Relaxed structures from a DFT study of gaseous B(NCO)3; name: tris(isocyanato)borane

They can include metastable forms and fragments. An ion may have rearranged or come apart. Learned potentials proposed many of the starting structures.

The neutral form of B(NCO)3 (1 B, 3 C, 3 N and 3 O atoms, singlet), relaxed in ωB97X-D3(BJ):
10
pbc="F F F"
B 0.002 -0.003 0
O -2.332 -0.035 -2.738
C -1.535 0.201 -1.929
N -0.697 0.538 -1.128
O 1.931 2.956 0.663
C 1.43 1.911 0.641
N 0.964 0.798 0.697
O 0.394 -2.911 2.076
C 0.105 -2.111 1.289
N -0.26 -1.344 0.429

The cation of B(NCO)3 (1 B, 3 C, 3 N and 3 O atoms, charge +1, doublet), relaxed in ωB97X-D3(BJ):
10
pbc="F F F"
B -0.211 0.201 -0.229
O -2.603 -0.485 -2.805
C -1.893 -0.071 -2.011
N -1.165 0.452 -1.179
O 0.739 2.098 2.776
C 0.567 1.644 1.742
N 0.429 1.21 0.6
O 2.338 -2.334 0.535
C 1.415 -1.68 0.364
N 0.384 -1.034 0.206

The anion of B(NCO)3 (1 B, 3 C, 3 N and 3 O atoms, charge -1, doublet), relaxed in ωB97X-D3(BJ):
10
pbc="F F F"
B 0.261 0.135 0.148
O 2.22 -1.407 -2.77
C 1.558 -0.952 -1.887
N 0.905 -0.503 -1.014
O -0.808 -2.116 3.066
C -0.523 -1.441 2.123
N -0.242 -0.775 1.192
O -1.678 3.394 -0.435
C -1.122 2.349 -0.285
N -0.571 1.317 -0.139

The neutral form of B(NCO)2 (1 B, 2 C, 2 N and 2 O atoms, doublet), relaxed in ωB97X-D3(BJ):
7
pbc="F F F"
B 0.113 0.454 0.16
O -2.616 -0.259 2.464
C -1.78 -0.206 1.662
N -0.932 -0.228 0.805
O 2.595 0.206 -2.491
C 1.754 0.107 -1.698
N 0.866 -0.074 -0.903

The cation of B(NCO)2 (1 B, 2 C, 2 N and 2 O atoms, charge +1, singlet), relaxed in ωB97X-D3(BJ):
7
pbc="F F F"
B 0 -0.001 0
O -2.619 -0.114 2.561
C -1.807 -0.076 1.768
N -0.931 -0.035 0.914
O 2.618 0.117 -2.562
C 1.807 0.077 -1.769
N 0.933 0.032 -0.913

The anion of B(NCO)2 (1 B, 2 C, 2 N and 2 O atoms, charge -1, singlet), relaxed in ωB97X-D3(BJ):
7
pbc="F F F"
B -0.082 0.967 -0.001
O -2.466 -0.614 2.47
C -1.665 -0.288 1.655
N -0.855 -0.005 0.836
O 2.537 -0.189 -2.468
C 1.69 -0.005 -1.655
N 0.841 0.135 -0.838
